Relaxed structures from a DFT study of one Re atom on free-standing pristine monolayer 1T-HfSe2

They can include metastable forms and reference structures, such as a clean host or a free molecule. Learned potentials proposed many of the starting structures, and made any amorphous part.

A slab (Hf16ReSe32, net moment 3 μB), relaxed in r2SCAN+rVV10:
49
Lattice="15.019 0 0 -7.5095 13.0068 0 0 0 17" pbc="T T F"
Se 4.704 2.72 6.738
Se 8.424 2.724 6.736
Se 6.568 5.947 6.739
Se 6.572 12.465 6.656
Se 0.912 2.688 6.803
Se 12.237 2.677 6.837
Se -0.944 5.963 6.81
Se 2.794 5.973 6.798
Se 10.328 5.975 6.798
Se -2.806 9.207 6.815
Se 0.936 9.216 6.809
Se 4.701 9.248 6.803
Se 8.453 9.257 6.827
Se -4.728 12.439 6.825
Se -0.949 12.454 6.797
Se 2.861 12.453 6.834
Hf 2.833 1.659 8.245
Hf 10.239 1.673 8.234
Hf 6.549 8.095 8.245
Hf 6.548 1.596 8.343
Hf 4.688 4.88 8.33
Hf 8.466 4.913 8.346
Hf 14.093 1.494 8.396
Hf -2.79 4.854 8.359
Hf 0.931 4.868 8.356
Hf -0.952 8.135 8.395
Hf 2.819 8.144 8.354
Hf 10.316 8.14 8.363
Hf -2.828 11.384 8.361
Hf 0.972 11.369 8.358
Hf 4.818 11.44 8.394
Hf 8.369 11.428 8.415
Se 4.704 0.561 9.898
Se 8.448 0.568 9.884
Se -0.945 3.766 9.908
Se 2.83 3.778 9.89
Se 6.555 3.801 9.863
Se 10.301 3.78 9.885
Se -2.824 7.04 9.921
Se 0.958 7.035 9.917
Se 4.714 7.042 9.889
Se 8.437 7.026 9.899
Se -4.727 10.316 9.924
Se -0.938 10.307 9.92
Se 2.836 10.315 9.907
Se 1.118 0.642 10.046
Se 11.995 0.662 10.136
Se 6.573 10.09 10.051
Re 6.544 12.48 10.344

A slab (Hf16ReSe32, net moment 3 μB), relaxed in r2SCAN+rVV10:
49
Lattice="15.019 0 0 -7.5095 13.0068 0 0 0 17" pbc="T T F"
Se 8.446 9.102 6.646
Se -4.598 12.523 6.646
Se 6.472 12.522 6.647
Se 0.937 2.697 6.678
Se 4.735 2.731 6.696
Se 8.446 2.711 6.702
Se 12.158 2.731 6.696
Se 6.573 5.915 6.696
Se 10.319 5.915 6.696
Se -0.962 5.95 6.665
Se 2.835 5.95 6.665
Se -2.83 9.221 6.678
Se 0.937 9.239 6.665
Se 4.704 9.221 6.678
Se -0.901 12.494 6.696
Se 2.775 12.494 6.696
Hf -6.572 11.382 7.921
Hf 2.885 1.676 8.2
Hf 14.008 1.677 8.2
Hf 0.937 4.896 8.204
Hf 6.562 8.044 8.2
Hf 10.33 8.044 8.2
Hf -0.928 8.123 8.203
Hf 2.8 8.123 8.203
Hf -2.74 11.42 8.2
Hf 4.614 11.421 8.2
Hf 6.603 1.647 8.324
Hf 10.289 1.647 8.324
Hf 8.446 4.84 8.324
Hf -2.809 4.884 8.273
Hf 4.681 4.884 8.274
Hf 0.936 11.37 8.273
Se 4.672 0.531 9.817
Se 12.221 0.531 9.817
Se -0.924 3.8 9.803
Se 2.797 3.801 9.803
Se 0.937 7.047 9.787
Se -2.805 7.058 9.803
Se 4.678 7.059 9.803
Se 8.446 7.069 9.817
Se -0.944 10.281 9.803
Se 2.818 10.281 9.803
Se 8.446 0.52 9.86
Se 0.937 0.712 9.905
Se 6.549 3.806 9.86
Se 10.343 3.806 9.86
Se -4.549 10.214 9.904
Se 6.423 10.214 9.905
Re -6.573 11.382 10.354

A slab (Hf16ReSe32, net moment 3 μB), relaxed in r2SCAN+rVV10:
49
Lattice="15.019 0 0 -7.5095 13.0068 0 0 0 17" pbc="T T F"
Se 8.424 2.746 6.734
Se 12.147 2.742 6.726
Se 10.282 5.966 6.734
Se -4.737 12.489 6.655
Se 0.933 2.717 6.805
Se 4.612 2.708 6.831
Se -0.96 5.987 6.79
Se 2.78 5.993 6.805
Se 6.523 5.988 6.792
Se 0.899 9.236 6.798
Se 4.651 9.232 6.806
Se -2.868 9.277 6.812
Se 8.41 9.285 6.831
Se -1.019 12.479 6.81
Se 2.783 12.47 6.79
Se 6.563 12.468 6.804
Hf 6.599 1.665 8.234
Hf 14.012 1.659 8.232
Hf 10.299 8.084 8.233
Hf 10.298 1.634 8.327
Hf 8.375 4.919 8.346
Hf 12.183 4.9 8.327
Hf -0.987 8.183 8.346
Hf 0.874 11.394 8.346
Hf 2.765 1.542 8.406
Hf 0.896 4.888 8.351
Hf 4.638 4.881 8.356
Hf 2.779 8.141 8.386
Hf 6.536 8.176 8.355
Hf 4.66 11.403 8.351
Hf -6.524 11.469 8.407
Hf -2.985 11.48 8.387
Se 8.401 0.586 9.878
Se 12.161 0.59 9.886
Se -1 3.811 9.887
Se 2.78 3.783 9.912
Se 6.553 3.812 9.887
Se 10.298 3.81 9.857
Se -2.877 7.064 9.878
Se 0.885 7.062 9.909
Se 4.659 7.065 9.915
Se 8.425 7.053 9.886
Se -0.996 10.33 9.897
Se 2.776 10.338 9.909
Se 6.561 10.333 9.913
Se 0.719 0.67 10.028
Se 4.848 0.675 10.089
Se -4.73 10.099 10.094
Re -4.726 12.485 10.345

A slab (Hf16ReSe32, net moment 3 μB), relaxed in r2SCAN+rVV10:
49
Lattice="15.019 0 0 -7.5095 13.0068 0 0 0 17" pbc="T T F"
Se 11.99 2.82 6.276
Se 8.414 9.002 6.345
Se 10.239 5.931 6.433
Se 8.359 2.692 6.529
Se 1.095 2.776 6.47
Se -0.926 5.983 6.452
Se -2.811 9.228 6.468
Se 0.99 9.244 6.528
Se 4.684 9.214 6.541
Se 2.82 12.435 6.52
Se -0.923 12.473 6.546
Se -4.622 12.559 6.544
Se 6.493 5.921 6.569
Se 2.841 5.989 6.554
Se 4.546 2.637 6.718
Se 6.62 12.48 6.651
Hf -1.005 1.959 7.659
Hf -6.365 11.133 7.771
Hf 10.281 1.639 7.988
Hf 12.141 4.923 7.952
Hf 10.346 8.042 7.989
Hf -0.93 8.155 7.98
Hf 6.462 1.618 8.129
Hf 0.946 4.946 8.064
Hf 8.374 4.851 8.096
Hf 2.831 8.148 8.133
Hf 6.548 8.115 8.08
Hf -2.775 11.384 8.088
Hf 0.956 11.402 8.115
Hf 4.701 11.373 8.12
Hf 4.63 4.802 8.151
Hf 2.407 1.45 8.448
Re 7.292 12.963 9.219
Se 12.322 0.622 9.534
Se -1.007 3.794 9.502
Se -4.705 10.218 9.547
Se 8.496 0.57 9.636
Se 10.342 3.788 9.566
Se -2.815 7.031 9.551
Se 8.465 7.046 9.602
Se 0.897 7.066 9.625
Se -0.934 10.261 9.626
Se 6.667 10.347 9.611
Se 4.68 0.458 9.703
Se 2.703 3.829 9.71
Se 6.56 3.785 9.7
Se 4.703 7.064 9.673
Se 2.825 10.316 9.689
Se 1.433 0.541 10.724

A slab (Hf16ReSe32, net moment 3 μB), relaxed in r2SCAN+rVV10:
49
Lattice="15.019 0 0 -7.5095 13.0068 0 0 0 17" pbc="T T F"
Se 6.315 12.663 6.312
Se 11.812 3.011 6.453
Se 1.216 2.862 6.667
Se -0.966 6.082 6.754
Se 2.822 12.457 6.805
Se 8.329 2.729 6.947
Se 2.935 6.02 6.872
Se 4.882 9.124 6.942
Se 0.982 9.238 6.858
Se 10.161 6.078 6.976
Se -1.091 12.444 7.038
Se 4.587 2.6 7.106
Se 6.56 5.936 7.073
Se -2.933 9.304 7.062
Se 8.469 9.281 7.384
Se -5.197 12.322 7.406
Hf -1.083 2.081 7.53
Hf 4.917 11.455 8.231
Hf 10.293 1.671 8.269
Hf -2.855 4.968 8.301
Hf 0.969 4.956 8.281
Hf -0.913 8.16 8.391
Hf 1.021 11.413 8.408
Re 15.017 -0.001 8.499
Hf 2.85 8.187 8.451
Hf 6.483 1.596 8.596
Hf 4.655 4.821 8.551
Hf 8.417 4.85 8.614
Hf 10.361 8.039 8.706
Hf 6.537 8.054 8.719
Hf -2.787 11.339 8.738
Hf 2.582 1.556 8.768
Hf 8.593 10.928 9.471
Se 12.702 0.683 9.597
Se -0.959 3.724 9.618
Se 10.438 3.705 9.945
Se 0.947 7.072 9.929
Se 2.918 10.408 9.896
Se 8.595 0.565 9.966
Se -2.653 6.931 10.031
Se 6.522 3.771 10.145
Se 2.624 3.885 10.059
Se 4.572 6.991 10.129
Se -0.824 10.28 10.058
Se 4.68 0.554 10.197
Se 8.471 6.926 10.251
Se 6.291 10.151 10.331
Se -4.305 9.999 10.554
Se 1.188 0.343 10.688

A slab (Hf16ReSe32, net moment 3 μB), relaxed in r2SCAN+rVV10:
49
Lattice="15.019 0 0 -7.5095 13.0068 0 0 0 17" pbc="T T F"
Se -4.391 12.51 6.571
Se 6.26 12.512 6.568
Se 4.769 2.755 6.739
Se 12.122 2.757 6.739
Se 0.937 2.864 6.652
Se -0.966 6.017 6.801
Se 2.839 6.016 6.801
Se 0.937 9.23 6.824
Se 8.446 2.773 6.873
Se 6.614 6.067 6.939
Se 10.278 6.068 6.94
Se -2.899 9.219 6.947
Se 4.772 9.219 6.946
Se -0.954 12.47 6.878
Se 2.827 12.471 6.878
Se 8.446 9.602 7.415
Re -6.576 12.375 7.653
Hf -0.866 1.557 8.156
Hf 2.737 1.556 8.156
Hf -2.767 4.8 8.345
Hf 0.936 4.845 8.33
Hf 4.639 4.799 8.344
Hf 6.564 1.654 8.399
Hf 10.328 1.653 8.399
Hf -0.908 8.116 8.398
Hf 2.781 8.116 8.398
Hf 0.938 11.395 8.389
Hf 8.447 4.902 8.494
Hf -2.826 11.415 8.48
Hf 4.704 11.415 8.479
Hf -4.566 8.068 8.6
Hf 6.44 8.066 8.599
Hf 8.445 10.849 9.699
Se 0.937 0.553 9.885
Se 4.6 0.607 9.895
Se 8.446 0.587 9.944
Se 12.292 0.607 9.895
Se -0.916 3.756 9.854
Se 2.789 3.756 9.854
Se 0.937 7.031 9.941
Se -0.885 10.317 9.95
Se 2.759 10.317 9.948
Se 6.522 3.807 9.971
Se 10.37 3.807 9.972
Se -2.707 6.978 10.023
Se 4.581 6.978 10.023
Se 8.446 7.073 10.087
Se -4.255 10.136 10.431
Se 6.126 10.135 10.432

A slab (Hf16ReSe32, net moment 3 μB), relaxed in r2SCAN+rVV10:
49
Lattice="15.019 0 0 -7.5095 13.0068 0 0 0 17" pbc="T T F"
Se 6.07 12.466 6.276
Se 4.678 2.691 7.308
Se 2.799 5.943 7.322
Se 0.943 9.222 7.298
Se 4.8 9.179 7.287
Se 2.822 12.549 7.295
Se 0.837 2.661 7.387
Se 8.437 2.746 7.372
Se 12.207 2.79 7.449
Se 6.606 5.942 7.372
Se -0.963 5.963 7.394
Se 10.317 5.977 7.446
Se -2.84 9.22 7.433
Se -0.994 12.437 7.363
Se 8.51 9.215 7.497
Se -4.818 12.386 7.465
Re 0.212 0.044 7.78
Hf 5.094 11.557 8.552
Hf 2.872 8.204 8.846
Hf 2.803 1.634 8.878
Hf 6.546 1.606 8.883
Hf 10.276 1.622 8.909
Hf 0.955 4.89 8.916
Hf 4.672 4.859 8.864
Hf 6.556 8.061 8.933
Hf -0.871 8.154 8.902
Hf 1.04 11.388 8.869
Hf 8.433 4.853 9.017
Hf -2.844 4.966 9.007
Hf -4.638 8.086 9.046
Hf -2.777 11.368 9.011
Hf 13.867 1.875 9.224
Hf 8.507 11.049 9.342
Se 0.883 0.528 10.348
Se 2.957 10.369 10.279
Se 4.662 7.019 10.443
Se 1.01 7.085 10.428
Se 8.427 0.534 10.452
Se 12.124 0.45 10.454
Se 4.683 0.573 10.479
Se 2.818 3.795 10.456
Se 6.513 3.764 10.47
Se 10.313 3.78 10.528
Se 8.428 7.024 10.546
Se 6.407 10.231 10.529
Se -0.855 10.315 10.469
Se -2.735 7.075 10.565
Se -0.912 4.006 10.651
Se -4.487 10.187 10.724

A slab (Hf16ReSe32, net moment 3 μB), relaxed in r2SCAN+rVV10:
49
Lattice="15.019 0 0 -7.5095 13.0068 0 0 0 17" pbc="T T F"
Se 8.446 2.719 6.324
Se 4.796 2.772 6.303
Se 12.097 2.772 6.302
Se 6.576 5.959 6.325
Se 10.316 5.959 6.324
Se 8.446 9.093 6.303
Se 0.937 9.215 6.33
Se -0.898 5.932 6.391
Se 2.772 5.932 6.392
Se -2.824 9.266 6.392
Se 4.698 9.266 6.392
Se -0.989 12.444 6.391
Se 2.863 12.444 6.391
Se 0.937 2.547 6.683
Se -4.837 12.547 6.683
Se 6.711 12.547 6.683
Hf 6.654 1.632 7.914
Hf 10.238 1.63 7.913
Hf 8.446 4.879 7.935
Hf 4.737 4.95 7.915
Hf 12.153 4.95 7.915
Hf -0.936 8.134 7.898
Hf 2.809 8.136 7.899
Hf 6.529 8.053 7.915
Hf 10.363 8.055 7.915
Hf 0.935 11.375 7.898
Hf 0.937 4.891 8.028
Hf -2.81 11.378 8.029
Hf 4.683 11.378 8.03
Hf 3.19 1.845 8.084
Hf 13.702 1.845 8.084
Hf 8.445 10.947 8.085
Re 0.937 0.543 8.497
Se 8.447 0.524 9.507
Se 6.591 3.807 9.471
Se 10.302 3.807 9.471
Se 8.446 7.02 9.471
Se -2.801 7.056 9.508
Se 0.936 7.092 9.504
Se 4.675 7.056 9.508
Se -0.902 10.276 9.504
Se 2.775 10.276 9.505
Se 4.84 0.54 9.594
Se 12.052 0.54 9.593
Se -1.012 3.926 9.594
Se 2.886 3.925 9.594
Se -4.618 10.17 9.594
Se 6.492 10.17 9.595
Se 0.937 0.545 10.698

A slab (Hf16ReSe32, net moment 3 μB), relaxed in r2SCAN+rVV10:
49
Lattice="15.019 0 0 -7.5095 13.0068 0 0 0 17" pbc="T T F"
Se 0.707 2.969 6.573
Se -4.59 12.125 6.56
Se 6.6 12.484 6.712
Se 12.108 2.768 6.765
Se 8.446 9.103 6.766
Se 0.932 9.212 6.804
Se 4.684 9.174 6.791
Se 2.776 12.479 6.789
Se 2.866 5.889 6.935
Se 10.265 5.93 6.885
Se -0.933 5.954 6.903
Se -2.823 9.227 6.903
Se -0.977 12.549 6.932
Se 8.318 2.701 6.953
Se 6.494 5.856 6.954
Se 4.28 2.469 7.432
Re 1.962 1.125 7.63
Hf -0.912 1.695 8.232
Hf -6.498 11.371 8.234
Hf 4.712 11.394 8.262
Hf 10.399 1.629 8.364
Hf -2.819 4.904 8.402
Hf -4.673 8.119 8.4
Hf -0.934 8.137 8.394
Hf 2.783 8.147 8.393
Hf 6.608 8.194 8.368
Hf 0.934 11.347 8.392
Hf 0.967 4.769 8.474
Hf 8.434 4.873 8.525
Hf -2.906 11.476 8.47
Hf 6.683 1.542 8.61
Hf 4.672 5.017 8.612
Hf 3.207 1.847 9.711
Se 0.859 0.5 9.841
Se 12.231 0.533 9.853
Se -0.949 3.728 9.945
Se 0.919 7.09 9.931
Se -4.756 10.326 9.946
Se -0.915 10.265 9.927
Se 2.869 10.331 9.9
Se 6.574 10.33 9.855
Se 8.553 0.477 10.026
Se 10.34 3.758 9.984
Se -2.841 7.034 9.971
Se 8.423 7.079 9.985
Se 4.685 7.169 10.027
Se 6.527 3.769 10.082
Se 5.043 0.234 10.44
Se 2.72 4.245 10.437

A slab (Hf16ReSe32, net moment 3 μB), relaxed in r2SCAN+rVV10:
49
Lattice="15.019 0 0 -7.5095 13.0068 0 0 0 17" pbc="T T F"
Se 0.684 3.138 6.276
Se -1.009 5.911 7.297
Se 2.899 5.883 7.287
Se 0.933 9.202 7.3
Se 4.701 9.233 7.324
Se 8.457 9.232 7.31
Se 8.431 2.706 7.448
Se 6.606 5.938 7.373
Se 10.289 5.95 7.374
Se -2.82 9.27 7.364
Se -0.956 12.478 7.434
Se 2.804 12.482 7.396
Se 6.563 12.574 7.388
Se 4.724 2.652 7.497
Se 12.137 2.663 7.451
Se -4.688 12.608 7.466
Re 1.005 1.416 7.78
Hf 0.986 4.439 8.551
Hf 2.779 8.041 8.848
Hf -2.839 4.918 8.911
Hf 4.744 4.921 8.933
Hf -0.895 8.034 8.872
Hf -4.688 8.158 8.885
Hf 6.576 8.153 8.866
Hf 0.95 11.306 8.904
Hf 4.69 11.356 8.917
Hf 8.434 11.384 8.88
Hf 6.636 1.598 9.047
Hf 10.235 1.6 9.009
Hf 8.462 4.899 9.019
Hf -2.785 11.351 9.012
Hf 13.758 1.682 9.227
Hf 3.134 1.737 9.341
Se 0.924 0.594 10.349
Se 0.947 6.883 10.281
Se 4.701 7.082 10.444
Se 2.817 10.211 10.429
Se 6.579 3.818 10.546
Se 10.332 3.808 10.53
Se -0.898 3.904 10.455
Se 2.792 3.965 10.529
Se -2.82 7.064 10.455
Se 8.445 7.107 10.472
Se -0.912 10.214 10.471
Se -4.725 10.287 10.48
Se 6.571 10.291 10.458
Se 8.462 0.453 10.566
Se 4.892 0.415 10.724
Se 12.033 0.409 10.653

A slab (Hf16ReSe32, net moment 3 μB), relaxed in r2SCAN+rVV10:
49
Lattice="15.019 0 0 -7.5095 13.0068 0 0 0 17" pbc="T T F"
Se 6.457 12.403 6.089
Se 12.09 2.72 6.419
Se 8.399 9.114 6.418
Se 10.274 5.934 6.528
Se -0.899 5.953 6.544
Se 4.667 9.148 6.514
Se -2.806 9.254 6.542
Se 2.746 12.479 6.514
Se 8.36 2.699 6.605
Se 2.826 5.926 6.639
Se 6.514 5.895 6.605
Se 0.945 9.219 6.584
Se -0.967 12.497 6.637
Se 1.112 2.674 6.68
Se -4.641 12.638 6.679
Se 4.579 2.647 6.851
Hf 14.073 1.498 7.743
Hf 8.331 11.443 7.743
Hf 4.702 11.388 7.88
Hf 10.265 1.659 8.019
Hf 12.208 4.845 8.026
Hf 6.567 8.067 8.018
Hf 10.299 8.155 8.027
Hf -0.97 8.114 8.1
Hf 0.895 4.853 8.194
Hf 8.448 4.884 8.167
Hf 2.789 8.106 8.157
Hf -2.86 11.361 8.191
Hf 0.903 11.373 8.153
Hf 6.497 1.616 8.267
Hf 4.645 4.824 8.268
Hf 2.593 1.499 8.609
Se -1.011 3.654 9.542
Se -4.852 10.31 9.54
Se 12.345 0.492 9.62
Se 10.355 3.761 9.642
Se -2.861 7.023 9.597
Se 8.432 7.093 9.642
Se 2.914 10.358 9.594
Se 6.595 10.446 9.619
Se 8.543 0.539 9.703
Se 0.906 7.069 9.702
Se 4.737 7.135 9.704
Se -0.937 10.261 9.7
Se 6.601 3.814 9.783
Re 7.282 12.875 9.753
Se 4.758 0.432 9.858
Se 2.752 3.907 9.86
Se 1.502 0.869 10.911

A slab (Hf16ReSe32, net moment 3 μB), relaxed in r2SCAN+rVV10:
49
Lattice="15.019 0 0 -7.5095 13.0068 0 0 0 17" pbc="T T F"
Se 1.395 2.846 6.563
Se 11.78 2.844 6.563
Se -0.924 5.9 6.92
Se 2.941 6.006 6.975
Se 10.232 6.006 6.977
Se -2.841 9.197 7.019
Se 0.993 9.196 7.016
Se -0.927 12.427 7.029
Se 4.754 2.705 7.074
Se 8.418 2.706 7.073
Se 6.586 6.014 7.104
Se 4.734 9.22 7.146
Se 8.441 9.219 7.149
Se -4.732 12.413 7.055
Se 2.882 12.413 7.051
Se 6.586 12.362 7.158
Hf -0.921 2.061 7.293
Hf 1.084 4.919 8.393
Hf 12.089 4.918 8.392
Hf 2.711 1.586 8.528
Hf 10.454 1.583 8.526
Hf -0.928 8.103 8.478
Hf 6.583 1.623 8.607
Hf 4.739 4.849 8.611
Hf 8.436 4.846 8.61
Hf -4.716 8.182 8.639
Hf 2.865 8.182 8.634
Hf -2.78 11.381 8.602
Hf 0.932 11.379 8.597
Hf 6.587 8.143 8.741
Hf -6.507 11.43 8.768
Hf 4.663 11.427 8.765
Re 14.097 0.621 9.372
Se -0.923 3.304 9.57
Se 0.9 6.918 10.048
Se 4.697 0.533 10.099
Se 8.476 0.531 10.095
Se 2.741 3.789 10.068
Se 10.43 3.789 10.068
Se -2.744 6.914 10.051
Se -0.923 10.219 10.116
Se 6.586 3.776 10.197
Se 4.678 7.008 10.212
Se 8.493 7.007 10.214
Se -4.583 10.232 10.238
Se 2.734 10.233 10.233
Se 6.584 10.326 10.287
Se 1.299 0.455 10.437
Se 11.874 0.456 10.431

A slab (Hf16ReSe32, net moment 3 μB), relaxed in r2SCAN+rVV10:
49
Lattice="15.019 0 0 -7.5095 13.0068 0 0 0 17" pbc="T T F"
Se 12.001 2.778 6.345
Se 8.436 8.963 6.277
Se 10.254 5.889 6.434
Se 1.054 2.715 6.543
Se -0.925 5.95 6.47
Se 6.509 5.881 6.531
Se 2.83 5.958 6.547
Se -2.792 9.203 6.454
Se 0.989 9.232 6.53
Se 4.668 9.22 6.52
Se 2.81 12.447 6.542
Se -4.558 12.556 6.471
Se 8.372 2.651 6.571
Se -0.904 12.461 6.557
Se 6.608 12.488 6.649
Se 4.556 2.607 6.721
Hf -6.317 11.146 7.659
Hf -1.052 1.918 7.77
Hf 12.134 4.926 7.992
Hf 10.335 8.045 7.952
Hf -0.916 8.112 7.983
Hf 6.558 8.071 7.989
Hf 10.3 1.6 8.082
Hf 4.631 4.776 8.132
Hf 8.389 4.818 8.097
Hf 0.962 4.904 8.088
Hf 2.841 8.127 8.116
Hf -2.755 11.347 8.069
Hf 0.958 11.373 8.135
Hf 4.689 11.381 8.119
Hf 6.476 1.601 8.153
Hf 2.458 1.351 8.448
Re 7.361 12.831 9.218
Se -1.014 3.81 9.547
Se -4.73 10.225 9.504
Se 6.697 10.35 9.534
Se 12.292 0.589 9.611
Se 10.334 3.799 9.604
Se -2.829 7.044 9.553
Se 0.908 7.055 9.627
Se 4.74 7.062 9.637
Se 8.45 7.052 9.566
Se -0.942 10.241 9.628
Se 4.665 0.416 9.712
Se 8.47 0.531 9.677
Se 2.734 3.814 9.705
Se 6.557 3.777 9.702
Se 2.836 10.284 9.69
Se 1.184 0.958 10.723
